Relaxed surfaces of Ca3ZnSi2 (Pnma)

Miller indices refer to the conventional cell with roughly a = 11.8 Å, b = 4.3 Å, c = 12.0 Å. A slab's termination, or an adsorbate's site, needn't be the most stable one. Unless it was free, the lattice is the bulk crystal's, which may come from another functional.

A (101) slab with Ca4 beyond the crystal's formula (28 Ca, 16 Si and 8 Zn atoms), relaxed in r2SCAN:
52
Lattice="4.28 0 0 0 16.7201 0 0 0 32.7345" pbc="T T F"
Ca 1.07 1.621 7.693
Ca 3.21 4.819 8.045
Ca 1.07 11.482 8.276
Ca 3.21 15.355 8.737
Ca 1.07 7.962 9.593
Si 3.21 1.617 9.741
Si 3.21 10.12 9.736
Zn 3.21 12.598 10.017
Si 1.07 13.882 10.286
Ca 1.07 3.719 10.657
Si 3.21 6.043 10.878
Ca 1.07 0.164 11.381
Ca 1.07 11.07 11.759
Zn 3.21 2.074 12.234
Zn 1.07 6.404 12.186
Ca 3.21 14.151 12.756
Ca 3.21 8.352 13.058
Si 1.07 2.457 13.463
Ca 3.21 4.784 13.749
Si 3.21 11.331 14.041
Zn 1.07 12.582 14.422
Si 1.07 6.92 14.6
Si 1.07 15.048 14.799
Ca 3.21 0.513 14.875
Ca 1.07 9.851 15.889
Ca 3.21 13.525 16.276
Ca 1.07 3.195 16.458
Ca 3.21 6.869 16.845
Si 3.21 1.673 17.935
Ca 1.07 16.207 17.86
Si 3.21 9.8 18.134
Zn 3.21 4.138 18.313
Si 1.07 5.389 18.693
Ca 1.07 11.936 18.986
Si 3.21 14.263 19.272
Ca 1.07 8.368 19.676
Ca 1.07 2.569 19.978
Zn 3.21 10.316 20.548
Zn 1.07 14.646 20.5
Ca 3.21 5.65 20.976
Ca 3.21 16.556 21.354
Si 1.07 10.677 21.856
Ca 3.21 13.001 22.078
Si 3.21 2.838 22.449
Zn 1.07 4.122 22.717
Si 1.07 6.6 22.998
Si 1.07 15.104 22.993
Ca 3.21 8.758 23.142
Ca 1.07 1.365 23.997
Ca 3.21 5.238 24.458
Ca 1.07 11.901 24.689
Ca 3.21 15.099 25.041

A (101) slab with Ca6 beyond the crystal's formula (54 Ca, 32 Si and 16 Zn atoms), relaxed in r2SCAN:
102
Lattice="4.28 0 0 0 33.4402 0 0 0 32.7345" pbc="T T F"
Ca 1.07 1.575 7.686
Ca 1.07 18.134 7.752
Ca 3.21 4.777 8.023
Ca 1.07 11.435 8.303
Ca 1.07 28.181 8.299
Ca 3.21 32.039 8.748
Ca 3.21 15.274 8.765
Ca 1.07 7.915 9.577
Si 3.21 1.577 9.736
Ca 1.07 24.649 9.653
Si 3.21 26.814 9.75
Si 3.21 10.064 9.758
Si 3.21 18.211 9.78
Zn 3.21 29.29 10.037
Zn 3.21 12.538 10.055
Si 1.07 13.829 10.312
Si 1.07 30.576 10.31
Ca 1.07 20.513 10.534
Ca 1.07 3.683 10.638
Si 3.21 6.001 10.856
Si 3.21 22.771 10.964
Ca 1.07 0.138 11.385
Ca 1.07 16.874 11.444
Ca 1.07 11.027 11.775
Ca 1.07 27.772 11.783
Zn 3.21 2.053 12.225
Zn 1.07 6.364 12.165
Zn 3.21 18.898 12.203
Zn 1.07 23.127 12.245
Ca 3.21 14.117 12.746
Ca 3.21 30.861 12.768
Ca 3.21 8.329 13.018
Ca 3.21 25.074 13.115
Si 1.07 2.444 13.452
Si 1.07 19.211 13.457
Ca 3.21 4.765 13.735
Ca 3.21 21.522 13.805
Si 3.21 11.331 14.036
Si 3.21 28.052 14.068
Zn 1.07 12.58 14.419
Zn 1.07 29.3 14.441
Si 1.07 6.913 14.567
Si 1.07 23.654 14.654
Si 1.07 15.072 14.756
Si 1.07 31.769 14.804
Ca 3.21 0.509 14.873
Ca 3.21 17.257 14.865
Ca 1.07 9.84 15.849
Ca 1.07 26.576 15.922
Ca 3.21 13.547 16.255
Ca 3.21 30.257 16.286
Ca 1.07 3.183 16.448
Ca 1.07 19.893 16.48
Ca 3.21 6.864 16.813
Ca 3.21 23.6 16.885
Si 3.21 1.671 17.931
Ca 1.07 16.183 17.87
Ca 1.07 32.931 17.861
Si 3.21 18.368 17.979
Si 3.21 9.786 18.081
Si 3.21 26.527 18.168
Zn 3.21 4.14 18.294
Zn 3.21 20.86 18.315
Si 1.07 5.389 18.667
Si 1.07 22.109 18.699
Ca 1.07 11.918 18.929
Ca 1.07 28.675 19
Si 3.21 14.229 19.278
Si 3.21 30.996 19.282
Ca 1.07 8.366 19.62
Ca 1.07 25.112 19.716
Ca 1.07 2.579 19.967
Ca 1.07 19.323 19.989
Zn 3.21 10.313 20.489
Zn 1.07 14.542 20.531
Zn 1.07 31.387 20.51
Zn 3.21 27.076 20.57
Ca 3.21 5.668 20.951
Ca 3.21 22.413 20.959
Ca 3.21 16.566 21.29
Ca 3.21 33.302 21.349
Si 1.07 10.669 21.77
Si 1.07 27.439 21.878
Ca 3.21 29.757 22.097
Ca 3.21 12.927 22.201
Si 3.21 2.864 22.425
Si 3.21 19.611 22.422
Zn 1.07 4.15 22.697
Zn 1.07 20.902 22.68
Si 1.07 6.626 22.985
Si 1.07 15.229 22.954
Si 1.07 23.376 22.976
Si 1.07 31.863 22.999
Ca 3.21 8.791 23.082
Ca 3.21 25.525 23.158
Ca 1.07 1.402 23.986
Ca 1.07 18.167 23.97
Ca 3.21 5.259 24.435
Ca 3.21 22.005 24.431
Ca 1.07 28.663 24.711
Ca 3.21 15.307 24.982
Ca 3.21 31.866 25.049

A (101) slab with Ca2 beyond the crystal's formula (26 Ca, 16 Si and 8 Zn atoms), relaxed in r2SCAN:
50
Lattice="4.28 0 0 0 16.7201 0 0 0 32.7345" pbc="T T F"
Ca 1.07 1.374 7.738
Ca 1.07 11.424 8.317
Ca 3.21 15.239 8.768
Ca 1.07 7.891 9.634
Si 3.21 1.46 9.767
Si 3.21 10.045 9.761
Zn 3.21 12.514 10.073
Si 1.07 13.809 10.331
Ca 1.07 3.762 10.511
Si 3.21 6.014 10.94
Ca 1.07 0.134 11.437
Ca 1.07 11.011 11.794
Zn 3.21 2.157 12.188
Zn 1.07 6.374 12.221
Ca 3.21 14.109 12.757
Ca 3.21 8.332 13.08
Si 1.07 2.476 13.442
Ca 3.21 4.781 13.787
Si 3.21 11.33 14.058
Zn 1.07 12.579 14.434
Si 1.07 6.923 14.622
Si 1.07 15.069 14.767
Ca 3.21 0.532 14.861
Ca 1.07 9.846 15.882
Ca 3.21 13.552 16.268
Ca 1.07 3.168 16.467
Ca 3.21 6.874 16.852
Ca 1.07 16.188 17.874
Si 3.21 1.651 17.967
Si 3.21 9.797 18.112
Zn 3.21 4.141 18.301
Si 1.07 5.39 18.677
Ca 1.07 11.939 18.948
Si 3.21 14.244 19.292
Ca 1.07 8.388 19.654
Ca 1.07 2.611 19.977
Zn 3.21 10.346 20.514
Zn 1.07 14.563 20.546
Ca 3.21 5.709 20.94
Ca 3.21 16.586 21.298
Si 1.07 10.706 21.794
Ca 3.21 12.958 22.223
Si 3.21 2.911 22.404
Zn 1.07 4.206 22.662
Si 1.07 6.675 22.974
Si 1.07 15.26 22.967
Ca 3.21 8.83 23.1
Ca 1.07 1.481 23.966
Ca 3.21 5.296 24.418
Ca 3.21 15.346 24.996

A (101) slab with Ca5Zn beyond the crystal's formula (50 Ca, 30 Si and 16 Zn atoms), relaxed in r2SCAN:
96
Lattice="4.28 0 0 0 33.4402 0 0 0 32.7345" pbc="T T F"
Ca 1.07 1.456 7.73
Ca 1.07 11.615 8.298
Ca 1.07 28.169 8.283
Ca 3.21 32.012 8.75
Ca 3.21 15.965 9.438
Ca 1.07 24.61 9.55
Si 3.21 1.542 9.745
Ca 1.07 8.083 9.685
Si 3.21 10.297 9.727
Si 3.21 26.776 9.72
Zn 3.21 12.833 9.937
Zn 3.21 29.264 10.043
Si 1.07 14.051 10.285
Si 1.07 30.559 10.304
Ca 1.07 3.851 10.529
Ca 1.07 20.388 10.505
Si 3.21 22.658 10.774
Si 3.21 6.165 10.96
Ca 1.07 0.186 11.394
Ca 1.07 27.739 11.745
Ca 1.07 11.159 11.764
Zn 3.21 18.547 12.078
Zn 1.07 23.017 12.099
Zn 3.21 2.173 12.19
Ca 1.07 16.549 12.159
Zn 1.07 6.48 12.251
Ca 3.21 30.859 12.743
Ca 3.21 14.031 12.882
Ca 3.21 25.011 12.957
Ca 3.21 8.365 13.21
Si 1.07 19.229 13.335
Si 1.07 2.494 13.434
Ca 3.21 21.413 13.597
Ca 3.21 4.817 13.767
Si 3.21 28.05 13.982
Si 3.21 11.298 14.127
Zn 1.07 29.304 14.376
Zn 1.07 12.537 14.519
Si 1.07 23.607 14.502
Si 1.07 6.879 14.71
Si 1.07 31.766 14.799
Ca 3.21 0.539 14.864
Si 1.07 15.009 14.898
Ca 3.21 17.25 14.91
Ca 1.07 26.563 15.801
Ca 1.07 9.846 16.012
Ca 1.07 19.99 16.317
Ca 3.21 30.197 16.279
Ca 3.21 13.45 16.417
Ca 1.07 3.243 16.455
Ca 3.21 23.594 16.723
Ca 3.21 6.877 16.933
Ca 1.07 16.19 17.825
Si 3.21 18.432 17.836
Si 3.21 1.675 17.935
Ca 1.07 32.901 17.871
Si 3.21 26.561 18.024
Si 3.21 9.834 18.232
Zn 3.21 20.903 18.215
Zn 3.21 4.136 18.359
Si 1.07 22.142 18.608
Si 1.07 5.391 18.753
Ca 1.07 28.623 18.968
Ca 1.07 12.027 19.138
Si 3.21 30.946 19.301
Si 3.21 14.212 19.4
Ca 1.07 25.075 19.524
Ca 1.07 8.429 19.778
Ca 1.07 19.409 19.852
Ca 1.07 2.581 19.991
Zn 3.21 26.961 20.483
Zn 1.07 31.268 20.544
Zn 3.21 10.423 20.636
Ca 3.21 16.891 20.576
Zn 1.07 14.893 20.657
Ca 3.21 5.701 20.989
Ca 3.21 22.281 20.971
Ca 3.21 33.254 21.341
Si 1.07 27.275 21.774
Si 1.07 10.783 21.96
Ca 3.21 13.053 22.23
Ca 3.21 29.589 22.205
Si 3.21 2.881 22.43
Si 3.21 19.389 22.449
Zn 1.07 4.176 22.692
Zn 1.07 20.607 22.798
Si 1.07 6.664 23.014
Si 1.07 23.144 23.008
Ca 3.21 25.357 23.049
Si 1.07 31.898 22.989
Ca 3.21 8.831 23.185
Ca 1.07 17.475 23.296
Ca 1.07 1.428 23.985
Ca 3.21 21.826 24.437
Ca 3.21 5.271 24.452
Ca 3.21 31.984 25.005

A (101) slab with Ca3Zn beyond the crystal's formula (24 Ca, 14 Si and 8 Zn atoms), relaxed in r2SCAN:
46
Lattice="4.28 0 0 0 16.7201 0 0 0 31.5402" pbc="T T F"
Ca 1.07 11.617 7.655
Ca 3.21 15.954 8.815
Ca 1.07 8.058 9.009
Si 3.21 10.279 9.075
Zn 3.21 12.821 9.309
Si 1.07 14.046 9.669
Ca 1.07 3.764 9.945
Si 3.21 6.071 10.22
Ca 1.07 11.141 11.115
Zn 3.21 1.871 11.48
Zn 1.07 6.403 11.547
Ca 1.07 16.576 11.542
Ca 3.21 14.041 12.252
Ca 3.21 8.319 12.502
Si 1.07 2.524 12.748
Ca 3.21 4.724 13.004
Si 3.21 11.288 13.453
Zn 1.07 12.538 13.854
Si 1.07 6.843 14.004
Ca 3.21 0.541 14.313
Si 1.07 14.996 14.293
Ca 1.07 9.84 15.328
Ca 1.07 3.328 15.733
Ca 3.21 13.392 15.807
Ca 3.21 6.88 16.212
Si 3.21 1.724 17.247
Ca 1.07 16.179 17.227
Si 3.21 9.877 17.536
Zn 3.21 4.182 17.686
Si 1.07 5.432 18.087
Ca 1.07 11.996 18.536
Si 3.21 14.196 18.793
Ca 1.07 8.401 19.038
Ca 1.07 2.679 19.288
Ca 3.21 0.144 19.999
Zn 3.21 10.317 19.993
Zn 1.07 14.849 20.06
Ca 3.21 5.579 20.425
Si 1.07 10.649 21.321
Ca 3.21 12.956 21.595
Si 3.21 2.674 21.871
Zn 1.07 3.899 22.231
Si 1.07 6.441 22.465
Ca 3.21 8.662 22.531
Ca 1.07 0.766 22.725
Ca 3.21 5.103 23.885

A (101) slab with Ca3Zn beyond the crystal's formula (48 Ca, 30 Si and 16 Zn atoms), relaxed in r2SCAN:
94
Lattice="8.5599 0 0 0 16.7201 0 0 0 31.5402" pbc="T T F"
Ca 1.026 11.389 7.658
Ca 5.392 11.389 7.657
Ca 7.488 15.414 8.32
Ca 3.21 15.608 8.634
Ca 1.074 7.875 9.048
Ca 5.344 7.876 9.045
Si 3.209 10.069 9.083
Si 7.489 10.043 9.216
Zn 3.209 12.571 9.327
Zn 7.489 12.571 9.353
Si 7.487 1.303 9.48
Si 1.093 13.847 9.636
Si 5.325 13.845 9.636
Ca 0.971 3.658 9.94
Ca 5.445 3.658 9.943
Si 3.209 5.902 10.293
Si 7.488 5.966 10.325
Ca 1.091 11.042 11.142
Ca 5.327 11.037 11.14
Ca 1.015 0.029 11.212
Ca 5.403 0.023 11.217
Zn 3.209 2.045 11.619
Zn 1.068 6.306 11.613
Zn 5.35 6.313 11.611
Zn 7.488 2.154 11.741
Ca 7.495 14.044 12.135
Ca 3.205 14.087 12.136
Ca 7.492 8.331 12.428
Ca 3.206 8.298 12.465
Si 1.083 2.526 12.921
Si 5.335 2.521 12.929
Ca 3.213 4.749 13.173
Ca 7.485 4.797 13.232
Si 3.209 11.316 13.44
Si 7.491 11.313 13.431
Zn 1.069 12.558 13.818
Zn 5.352 12.559 13.798
Si 1.071 6.927 14.008
Si 5.347 6.941 14.002
Si 1.061 15.072 14.124
Si 5.36 15.072 14.108
Ca 3.212 0.526 14.283
Ca 7.486 0.536 14.344
Ca 1.07 9.83 15.279
Ca 5.35 9.84 15.283
Ca 3.222 13.546 15.626
Ca 7.479 13.524 15.644
Ca 1.081 3.196 15.896
Ca 5.338 3.174 15.914
Ca 3.21 6.88 16.257
Ca 7.49 6.89 16.261
Ca 1.074 16.184 17.196
Ca 5.348 16.194 17.257
Si 3.2 1.648 17.432
Si 7.499 1.648 17.416
Si 3.212 9.779 17.538
Si 7.489 9.793 17.532
Zn 3.208 4.161 17.742
Zn 7.491 4.162 17.722
Si 1.069 5.407 18.109
Si 5.351 5.404 18.1
Ca 1.075 11.923 18.308
Ca 5.347 11.972 18.367
Si 3.225 14.199 18.611
Si 7.477 14.194 18.619
Ca 1.068 8.389 19.112
Ca 5.354 8.422 19.075
Ca 5.355 2.633 19.404
Ca 1.065 2.676 19.405
Zn 1.072 14.566 19.8
Zn 3.21 10.407 19.93
Zn 7.492 10.414 19.928
Zn 5.35 14.675 19.922
Ca 3.157 16.697 20.323
Ca 7.545 16.691 20.328
Ca 3.233 5.683 20.401
Ca 7.469 5.678 20.398
Si 1.072 10.754 21.215
Si 5.351 10.818 21.247
Ca 3.115 13.062 21.598
Ca 7.589 13.062 21.6
Si 3.235 2.875 21.904
Si 7.467 2.873 21.904
Si 1.073 15.417 22.06
Zn 1.071 4.149 22.187
Zn 5.351 4.15 22.213
Si 1.07 6.677 22.324
Si 5.351 6.652 22.458
Ca 3.216 8.844 22.495
Ca 7.486 8.845 22.493
Ca 5.35 1.113 22.906
Ca 1.072 1.306 23.22
Ca 3.168 5.331 23.883
Ca 7.534 5.331 23.883

A (101) slab with Ca2 beyond the crystal's formula (50 Ca, 32 Si and 16 Zn atoms), relaxed in r2SCAN:
98
Lattice="4.28 0 0 0 33.4402 0 0 0 32.7345" pbc="T T F"
Ca 1.07 1.301 7.741
Ca 1.07 11.349 8.179
Ca 1.07 28.038 8.393
Ca 3.21 31.893 8.795
Ca 3.21 15.458 8.931
Ca 1.07 7.854 9.57
Si 3.21 10.022 9.649
Ca 1.07 24.514 9.718
Si 3.21 1.404 9.77
Zn 3.21 12.526 9.866
Si 3.21 26.681 9.855
Si 1.07 13.794 10.145
Si 3.21 18.07 10.12
Zn 3.21 29.165 10.124
Si 1.07 30.465 10.356
Ca 1.07 3.723 10.491
Ca 1.07 20.333 10.492
Si 3.21 5.987 10.895
Si 3.21 22.632 10.999
Ca 1.07 0.097 11.451
Ca 1.07 11.018 11.653
Ca 1.07 16.798 11.727
Ca 1.07 27.687 11.864
Zn 3.21 2.13 12.181
Zn 1.07 6.358 12.173
Zn 3.21 18.922 12.348
Zn 1.07 22.964 12.289
Ca 3.21 14.082 12.62
Ca 3.21 30.802 12.78
Ca 3.21 8.323 13.014
Ca 3.21 25.004 13.097
Si 1.07 2.462 13.43
Si 1.07 19.262 13.624
Ca 3.21 4.775 13.754
Si 3.21 11.325 13.941
Ca 3.21 21.503 13.916
Si 3.21 28.038 14.101
Zn 1.07 12.571 14.307
Zn 1.07 29.289 14.469
Si 1.07 6.92 14.571
Si 1.07 15.088 14.614
Si 1.07 23.665 14.675
Si 1.07 31.784 14.776
Ca 3.21 0.523 14.861
Ca 3.21 17.269 14.906
Ca 1.07 9.84 15.806
Ca 1.07 26.554 15.916
Ca 3.21 13.563 16.126
Ca 3.21 30.275 16.289
Ca 1.07 3.165 16.445
Ca 1.07 19.877 16.608
Ca 3.21 6.886 16.818
Ca 3.21 23.6 16.928
Ca 1.07 16.171 17.829
Ca 1.07 32.917 17.874
Si 3.21 1.657 17.959
Si 3.21 9.775 18.059
Si 3.21 18.352 18.12
Si 3.21 26.52 18.164
Zn 3.21 4.152 18.265
Zn 3.21 20.869 18.427
Si 1.07 5.402 18.634
Ca 1.07 11.937 18.818
Si 1.07 22.115 18.794
Ca 1.07 28.665 18.98
Si 3.21 14.178 19.11
Si 3.21 30.979 19.304
Ca 1.07 8.436 19.637
Ca 1.07 25.117 19.72
Ca 1.07 2.638 19.955
Ca 1.07 19.358 20.114
Zn 3.21 10.477 20.446
Zn 1.07 14.518 20.387
Zn 3.21 27.083 20.561
Zn 1.07 31.31 20.553
Ca 3.21 5.753 20.871
Ca 3.21 16.642 21.008
Ca 3.21 22.423 21.082
Ca 3.21 33.344 21.283
Si 1.07 10.808 21.735
Si 1.07 27.453 21.84
Ca 3.21 13.107 22.243
Ca 3.21 29.717 22.243
Si 3.21 2.975 22.378
Zn 1.07 4.275 22.61
Si 1.07 15.37 22.615
Si 3.21 19.646 22.59
Si 1.07 6.759 22.88
Zn 1.07 20.914 22.868
Ca 3.21 8.927 23.016
Si 1.07 32.036 22.964
Si 1.07 23.418 23.086
Ca 3.21 25.586 23.164
Ca 1.07 17.982 23.803
Ca 1.07 1.547 23.939
Ca 3.21 5.402 24.342
Ca 3.21 22.091 24.556
Ca 3.21 32.14 24.993

A (101) slab with Ca2Zn2 beyond the crystal's formula (26 Ca, 16 Si and 10 Zn atoms), relaxed in r2SCAN:
52
Lattice="4.28 0 0 0 16.7201 0 0 0 32.7345" pbc="T T F"
Ca 1.07 2.153 7.895
Ca 1.07 11.361 8.218
Zn 3.21 4.463 8.807
Ca 3.21 15.464 8.779
Ca 1.07 7.791 9.533
Si 3.21 10.024 9.674
Si 3.21 1.561 9.931
Zn 3.21 12.55 9.911
Si 1.07 13.83 10.173
Ca 1.07 3.734 10.811
Si 3.21 5.998 10.95
Ca 1.07 0.132 11.525
Ca 1.07 11.021 11.682
Zn 1.07 6.398 12.242
Zn 3.21 2.104 12.341
Ca 3.21 14.108 12.655
Ca 3.21 8.349 13.052
Si 1.07 2.468 13.589
Ca 3.21 4.791 13.85
Si 3.21 11.326 13.984
Zn 1.07 12.569 14.351
Si 1.07 6.959 14.623
Si 1.07 15.071 14.661
Ca 3.21 0.499 14.905
Ca 1.07 9.849 15.855
Ca 3.21 13.566 16.161
Ca 1.07 3.154 16.573
Ca 3.21 6.872 16.879
Ca 1.07 16.221 17.83
Si 3.21 1.649 18.074
Si 3.21 9.761 18.112
Zn 3.21 4.152 18.384
Si 1.07 5.394 18.751
Ca 1.07 11.929 18.885
Si 3.21 14.252 19.145
Ca 1.07 8.371 19.683
Ca 1.07 2.612 20.079
Zn 1.07 14.616 20.393
Zn 3.21 10.322 20.493
Ca 3.21 5.699 21.052
Ca 3.21 16.588 21.209
Si 1.07 10.722 21.785
Ca 3.21 12.986 21.923
Si 3.21 2.89 22.562
Zn 1.07 4.17 22.823
Si 1.07 15.159 22.803
Si 1.07 6.696 23.06
Ca 3.21 8.929 23.202
Zn 1.07 12.257 23.927
Ca 1.07 1.257 23.955
Ca 3.21 5.359 24.517
Ca 3.21 14.567 24.839

A (101) slab with Ca4 beyond the crystal's formula (22 Ca, 12 Si and 6 Zn atoms), relaxed in r2SCAN:
40
Lattice="4.28 0 0 0 16.7201 0 0 0 32.824" pbc="T T F"
Ca 1.07 2.752 7.826
Ca 3.21 6.039 8.717
Si 3.21 3.218 9.792
Zn 1.07 4.431 10.328
Si 1.07 6.899 10.679
Ca 3.21 8.913 10.892
Ca 1.07 1.833 11.789
Ca 3.21 5.257 12.218
Ca 1.07 11.834 12.296
Ca 3.21 15.395 12.983
Si 3.21 10.237 13.674
Ca 1.07 8.017 13.784
Si 3.21 1.621 13.923
Zn 3.21 12.653 14.222
Si 1.07 13.918 14.586
Ca 1.07 3.742 14.862
Si 3.21 6.087 15.163
Ca 1.07 0.19 15.518
Ca 1.07 11.055 15.835
Zn 3.21 2.05 16.408
Zn 1.07 6.446 16.416
Ca 3.21 14.161 16.989
Ca 3.21 8.305 17.306
Si 1.07 2.409 17.661
Ca 3.21 4.754 17.962
Si 3.21 11.298 18.238
Zn 1.07 12.562 18.602
Si 1.07 6.875 18.901
Ca 3.21 0.479 19.04
Si 1.07 14.979 19.15
Ca 1.07 9.821 19.84
Ca 3.21 13.382 20.528
Ca 1.07 3.239 20.606
Ca 3.21 6.663 21.035
Ca 1.07 16.302 21.932
Si 3.21 1.597 22.145
Zn 3.21 4.065 22.496
Si 1.07 5.278 23.032
Ca 1.07 2.457 24.107
Ca 3.21 5.743 24.998

A (101) slab with Ca10 beyond the crystal's formula (58 Ca, 32 Si and 16 Zn atoms), relaxed in r2SCAN:
106
Lattice="4.28 0 0 0 33.4402 0 0 0 34.7034" pbc="T T F"
Ca 3.21 0.429 7.699
Ca 1.07 9.887 8.682
Ca 1.07 26.643 8.712
Ca 3.21 30.02 8.949
Ca 3.21 13.063 9.043
Ca 1.07 3.222 9.069
Ca 1.07 19.708 9.236
Ca 3.21 6.915 9.722
Ca 3.21 23.594 9.742
Si 3.21 1.719 10.48
Ca 1.07 16.19 10.572
Ca 1.07 32.947 10.601
Si 3.21 9.875 10.73
Si 3.21 18.346 10.683
Si 3.21 26.519 10.756
Zn 3.21 4.147 10.982
Zn 3.21 20.816 10.988
Si 1.07 5.436 11.271
Si 1.07 22.097 11.264
Ca 1.07 28.672 11.629
Ca 1.07 11.964 11.655
Si 3.21 14.286 11.876
Si 3.21 31.003 11.882
Ca 1.07 8.414 12.372
Ca 1.07 25.09 12.387
Ca 1.07 2.576 12.637
Ca 1.07 19.279 12.717
Zn 3.21 10.315 13.231
Zn 1.07 14.645 13.181
Zn 3.21 26.998 13.227
Zn 1.07 31.37 13.176
Ca 3.21 5.659 13.722
Ca 3.21 22.374 13.726
Ca 3.21 16.569 14.065
Ca 3.21 33.263 14.112
Si 1.07 10.69 14.461
Si 1.07 27.393 14.453
Ca 3.21 13.016 14.742
Ca 3.21 29.709 14.72
Si 3.21 2.822 14.965
Si 3.21 19.555 14.992
Zn 1.07 4.067 15.36
Zn 1.07 20.808 15.371
Si 1.07 15.131 15.608
Si 1.07 31.8 15.626
Si 1.07 6.536 15.778
Si 1.07 23.257 15.791
Ca 3.21 8.739 15.866
Ca 3.21 25.455 15.866
Ca 1.07 1.351 16.858
Ca 1.07 18.089 16.861
Ca 3.21 4.995 17.241
Ca 3.21 21.711 17.266
Ca 1.07 28.177 17.437
Ca 1.07 11.453 17.463
Ca 3.21 15.097 17.845
Ca 3.21 31.8 17.843
Ca 1.07 7.71 18.838
Ca 1.07 24.434 18.837
Si 3.21 9.913 18.926
Si 3.21 26.631 18.912
Si 3.21 1.317 19.096
Si 3.21 18.088 19.078
Zn 3.21 12.382 19.343
Zn 3.21 29.08 19.332
Si 1.07 13.626 19.739
Si 1.07 30.333 19.712
Ca 1.07 3.433 19.962
Ca 1.07 20.18 19.983
Si 3.21 5.759 20.242
Si 3.21 22.496 20.251
Ca 1.07 16.626 20.592
Ca 1.07 33.319 20.638
Ca 1.07 10.79 20.981
Ca 1.07 27.515 20.977
Zn 3.21 1.804 21.523
Zn 1.07 6.134 21.472
Zn 3.21 18.518 21.527
Zn 1.07 22.891 21.476
Ca 3.21 30.609 21.986
Ca 3.21 13.873 22.067
Ca 3.21 8.035 22.331
Ca 3.21 24.798 22.316
Si 1.07 2.162 22.827
Si 1.07 18.885 22.821
Ca 3.21 4.485 23.048
Ca 3.21 21.217 23.074
Si 3.21 11.013 23.432
Si 3.21 27.792 23.439
Zn 1.07 12.301 23.722
Zn 1.07 29.073 23.715
Si 1.07 23.37 23.948
Si 1.07 6.574 23.973
Si 1.07 31.543 24.02
Ca 3.21 0.259 24.131
Ca 3.21 16.942 24.103
Si 1.07 14.729 24.224
Ca 1.07 9.534 24.982
Ca 1.07 26.295 24.961
Ca 3.21 30.18 25.468
Ca 3.21 13.226 25.635
Ca 1.07 3.385 25.661
Ca 1.07 19.869 25.755
Ca 3.21 6.562 26.021
Ca 3.21 23.246 25.992
Ca 1.07 16.019 27.004

A (101) slab (24 Ca, 16 Si and 8 Zn atoms), relaxed in r2SCAN:
48
Lattice="4.28 0 0 0 16.7201 0 0 0 31.5402" pbc="T T F"
Ca 1.07 11.26 7.654
Ca 3.21 15.39 8.355
Ca 1.07 7.767 9.047
Si 3.21 9.946 9.136
Zn 3.21 12.46 9.324
Si 3.21 1.301 9.512
Si 1.07 13.735 9.579
Ca 1.07 3.577 9.873
Si 3.21 5.894 10.35
Ca 1.07 0.046 11.131
Ca 1.07 10.974 11.121
Zn 1.07 6.239 11.637
Zn 3.21 2.171 11.735
Ca 3.21 14.059 12.048
Ca 3.21 8.28 12.436
Si 1.07 2.527 13.006
Ca 3.21 4.777 13.272
Si 3.21 11.313 13.384
Zn 1.07 12.562 13.743
Si 1.07 6.941 14.025
Si 1.07 15.078 14.038
Ca 3.21 0.541 14.308
Ca 1.07 9.829 15.246
Ca 3.21 13.559 15.558
Ca 1.07 3.161 15.982
Ca 3.21 6.891 16.294
Ca 1.07 16.179 17.233
Si 3.21 1.642 17.502
Si 3.21 9.78 17.515
Zn 3.21 4.158 17.798
Si 1.07 5.407 18.156
Ca 1.07 11.943 18.269
Si 3.21 14.193 18.534
Ca 1.07 8.44 19.104
Ca 1.07 2.661 19.492
Zn 1.07 14.549 19.805
Zn 3.21 10.481 19.903
Ca 3.21 5.746 20.419
Ca 3.21 16.675 20.409
Si 1.07 10.826 21.191
Ca 3.21 13.143 21.667
Si 3.21 2.985 21.961
Si 1.07 15.419 22.029
Zn 1.07 4.26 22.216
Si 1.07 6.774 22.404
Ca 3.21 8.953 22.494
Ca 1.07 1.33 23.186
Ca 3.21 5.46 23.886
